Relaxed structures: amorphous Sn76In11Ga8Zn5 oxide

A learned potential made each cell by melting and quenching, and DFT then relaxed it at 0 K.

A cell of the glass, with its volume free (Ga4In4O65Sn26Zn), relaxed in r2SCAN+rVV10:
100
Lattice="10.8382 0 0 0 10.8382 0 0 0 10.8382" pbc="T T T"
O 1.513 3.436 0.056
Sn 6.287 8.201 0.144
In 3.302 6.7 0.271
Sn 6.083 4.995 0.479
Sn 0.286 7.592 0.975
Sn 7.786 2.489 1.229
O 10.524 5.563 1.183
O 3.197 10.805 1.283
O 6.317 1.007 1.435
O 5.293 6.703 1.391
O 7.889 4.533 1.512
O 2.204 7.838 1.579
Sn 4.43 1.628 1.661
O 5.316 3.634 1.78
Sn 1.056 4.21 1.841
O 0.447 9.704 1.788
O 8.824 10.517 1.801
O 6.365 9.005 1.972
O 2.784 5.197 2.057
O 10.524 2.786 2.156
O 9.704 7.629 2.453
Sn 9.159 5.703 2.722
Sn 2.251 9.524 2.701
Ga 7.174 10.573 2.727
O 3.15 2.532 2.885
O 8.046 1.84 3.168
Ga 10.006 9.62 3.211
Sn 4.094 4.28 3.277
Sn 5.599 7.657 3.265
O 7.272 6.427 3.381
O 3.983 8.815 3.525
O 0.37 5.008 3.627
O 8.254 9.393 3.941
Sn 9.867 2.393 3.975
O 2.73 0.033 4.117
O 5.853 0.303 4.074
O 4.8 6.016 4.147
O 0.829 8.785 4.08
O 8.726 4.357 4.194
O 10.269 0.412 4.373
O 5.69 3.428 4.387
Sn 6.928 5.069 4.898
Zn 7.171 1.455 5.053
O 0.874 2.647 5.081
O 5.903 8.46 5.153
Sn 4.466 10.154 5.181
O 3.211 4.195 5.264
Ga 1.894 1.09 5.38
Sn 1.227 4.693 5.387
O 1.987 6.557 5.571
Sn 7.886 8.534 5.689
O 8.988 2.265 5.798
O 3.656 1.289 6.025
O 7.912 6.492 5.984
Sn 1.188 8.526 5.989
Sn 4.659 3.022 6.181
In 3.977 6.318 6.163
O 3.211 8.9 6.278
O 9.893 8.913 6.254
O 7.873 10.643 6.337
Sn 9.877 0.345 6.507
O 5.666 4.963 6.503
O 1.014 10.676 6.497
O 6.316 2.033 6.658
O 10.609 4.903 6.68
Ga 9.54 3.498 7.313
O 5.273 10.1 7.415
O 7.566 8.348 7.737
O 7.841 4.096 7.817
O 0.952 7.689 7.802
O 10.198 1.85 7.886
O 4.639 7.04 7.923
O 2.228 4.795 8.086
In 7.46 6.187 8.067
O 4.612 3.21 8.211
Sn 3.962 8.836 8.254
Sn 7.144 10.275 8.254
In 9.872 8.432 8.4
Sn 6.556 2.732 8.535
Sn 0.516 5.75 8.584
O 9.287 10.434 8.617
O 9.465 6.477 8.703
O 1.976 1.952 8.865
O 2.455 9.786 9.039
O 10.292 4.081 9.132
O 6.766 0.996 9.316
Sn 3.089 3.578 9.476
Sn 0.085 2.34 9.744
O 6.881 6.45 10.121
Sn 2.502 0.466 10.221
O 7.484 9.52 10.198
O 4.245 5.011 10.345
O 1.349 6.574 10.28
O 4.467 8.436 10.254
O 6.767 3.362 10.414
O 10.125 8.654 10.473
O 0.504 0.551 10.562
O 3.918 1.936 10.584
O 9.09 1.752 10.722
Sn 9.443 10.518 10.774

A cell of the glass, with its volume free (Ga3In3O65Sn27Zn2), relaxed in r2SCAN+rVV10:
100
Lattice="10.7468 0 0 0 10.7468 0 0 0 10.7468" pbc="T T T"
Sn 0.588 2.425 0.2
Sn 9.687 5.032 0.481
O 6.438 9.341 0.517
O 1.545 7.388 0.556
O 10.669 0.667 0.899
O 4.998 1.33 1.001
Sn 7.953 8.088 1.191
O 5.897 4.884 1.304
O 9.722 3.214 1.398
O 3.152 4.752 1.357
Sn 6.724 0.272 1.545
O 4.187 7.747 1.491
O 2.609 10.321 1.587
O 8.778 6.367 1.653
O 1.642 2.473 1.992
O 0.253 5.465 2.212
Sn 2.264 8.325 2.232
In 5.481 3.02 2.271
O 7.329 1.988 2.36
O 8.269 9.751 2.356
Sn 1.075 0.548 2.573
Sn 4.993 6.266 2.612
Sn 1.802 4.435 2.82
O 6.68 7.508 2.789
O 0.496 9.33 2.837
O 5.607 10.368 3.113
Sn 9.04 2.633 3.263
O 2.519 6.56 3.313
O 4.658 4.525 3.468
O 10.037 0.893 3.588
In 9.505 5.87 3.598
O 8.111 4.375 3.729
Sn 9.475 9.755 3.992
O 2.87 9.04 4.146
O 10.733 3.424 4.164
O 2.013 1.033 4.324
O 5.191 2.128 4.254
O 9.297 7.771 4.341
Sn 6.086 8.878 4.254
O 4.796 7.211 4.471
O 2.495 3.879 4.561
Ga 2.938 7.395 5.056
O 8.041 2.283 5.164
O 7.661 10.226 5.161
Ga 3.109 10.58 5.153
Sn 4.443 3.698 5.303
Sn 1.265 2.576 5.524
O 6.231 5.106 5.542
Sn 6.386 1.202 5.643
O 10.46 9.523 5.726
O 9.405 5.61 5.821
O 1.332 6.659 5.82
O 4.894 10.447 5.776
Sn 7.948 4.207 5.857
O 6.581 8.174 6.051
Sn 10.174 7.487 6.208
O 3.832 5.314 6.374
O 3.105 2.431 6.52
Sn 5.466 6.619 6.66
O 0.184 1.442 6.761
O 5.587 2.822 6.796
O 3.777 7.766 6.841
O 2.357 10.301 6.845
O 0.799 4.034 6.953
Sn 2.084 5.458 7.323
O 8.618 7.849 7.446
Sn 7.576 9.554 7.405
Sn 0.419 10.319 7.48
O 6.945 0.741 7.577
O 8.432 3.432 7.652
O 0.431 8.258 7.778
In 4.117 9.665 7.783
Zn 10.317 2.951 7.886
O 6.535 5.754 8.157
Sn 4.106 2.608 8.288
O 9.229 10.399 8.282
O 5.943 8.787 8.502
O 3.108 4.279 8.8
Zn 8.175 6.64 8.814
O 4.402 0.754 8.88
O 1.796 6.569 8.922
Sn 7.699 2.311 9.19
O 9.89 2.031 9.503
O 5.761 3.128 9.498
O 0.762 10.082 9.524
O 9.845 6.379 9.717
Sn 0.355 8.021 9.768
O 4.438 6.256 9.94
O 3.591 9.278 9.904
O 2.313 1.872 10.02
Sn 6.151 5.059 10.072
O 8.037 4.221 10.206
Ga 9.631 10.717 10.173
O 0.749 4.368 10.432
Sn 2.536 5.527 10.428
Sn 5.156 8.118 10.35
O 7.829 0.794 10.533
O 6.938 6.99 10.478
Sn 3.477 0.419 10.698
O 9.403 8.867 10.698

A cell of the glass, with its volume free (Ga3In5O65Sn26Zn), relaxed in r2SCAN+rVV10:
100
Lattice="10.8336 0 0 0 10.8336 0 0 0 10.8336" pbc="T T T"
O 5.744 1.667 0.091
O 9.339 8.445 0.056
O 3.065 1.696 0.241
O 2.494 9.446 0.219
Sn 0.538 8.862 0.309
O 6.989 7.214 0.372
O 4.738 5.115 0.649
O 4.539 7.72 0.627
O 7.215 10.3 0.811
O 9.811 5.468 0.975
O 10.781 10.717 1.068
O 10.38 2.885 1.464
O 4.412 10.583 1.548
Sn 8.546 3.819 1.637
Sn 7.986 8.661 1.622
Sn 6.03 0.85 1.875
Sn 5.895 6.311 1.889
O 2.79 6.897 2.019
Sn 3.507 8.87 1.983
O 7.813 1.871 2.128
O 0.279 8.123 2.149
O 6.914 4.646 2.478
O 8.457 7.104 2.731
Sn 10.292 6.395 2.778
O 6.141 8.168 2.755
O 1.095 5.095 2.89
O 2.104 9.911 3.014
Sn 0.287 10.752 3.021
O 5.018 2.394 3.136
O 9.012 9.881 3.139
O 1.693 1.713 3.176
Sn 0.353 3.231 3.391
O 9.434 4.399 3.47
O 4.806 5.456 3.464
Sn 2.874 5.755 3.666
O 6.375 10.781 3.698
O 10.103 1.482 3.843
Sn 8.146 0.929 3.978
Ga 6.047 3.851 3.975
O 3.991 8.7 3.981
Sn 3.409 1.87 4.214
O 2.635 3.807 4.519
O 7.595 2.75 4.632
O 10.341 7.059 4.739
O 0.313 9.673 4.744
Sn 5.841 8.82 4.756
Sn 9.29 8.885 5.016
Sn 2.258 9.166 4.965
O 2.267 7 5.094
O 7.561 7.942 5.291
O 3.118 0.219 5.382
O 0.106 3.78 5.417
Ga 8.934 3.779 5.468
O 8.486 10.687 5.627
O 6.154 4.528 5.702
O 4.479 2.269 5.925
O 5.124 7.32 6.067
Sn 1.872 4.075 6.426
O 8.751 5.394 6.381
O 5.684 9.924 6.392
In 6.856 6.35 6.665
Sn 10.383 6.456 6.688
O 0.225 0.442 6.795
O 3.671 4.904 6.821
Sn 4.576 0.519 6.979
O 9.785 8.341 6.951
O 2.308 8.929 6.991
O 8.774 2.791 7.076
In 3.332 6.976 7.068
Sn 5.238 3.613 7.301
In 9.162 0.776 7.386
O 1.244 5.754 7.374
O 2.077 2.559 7.555
O 6.002 1.633 7.936
Sn 1.386 10.519 8.103
O 6.715 4.667 8.258
O 3.266 0.343 8.528
O 7.165 7.586 8.454
O 8.22 10.144 8.546
O 9.817 6.467 8.768
Sn 8.332 3.629 8.862
Sn 9.051 8.391 8.881
O 4.309 3.494 9.096
O 4.089 6.896 9.064
O 0.209 9.3 9.185
O 10.252 3.753 9.41
O 0.964 1.209 9.463
O 8.611 1.673 9.5
Sn 2.497 2.664 9.493
In 6.849 0.44 9.64
O 5.203 9.89 9.632
Sn 5.698 7.96 9.774
Sn 0.09 5.445 10.147
O 1.96 4.539 10.294
O 1.317 7.017 10.462
Ga 3.734 0.051 10.576
Zn 5.541 3.566 10.625
In 10.29 1.557 10.737
O 7.565 3.946 10.72
Sn 3.171 6.197 10.818
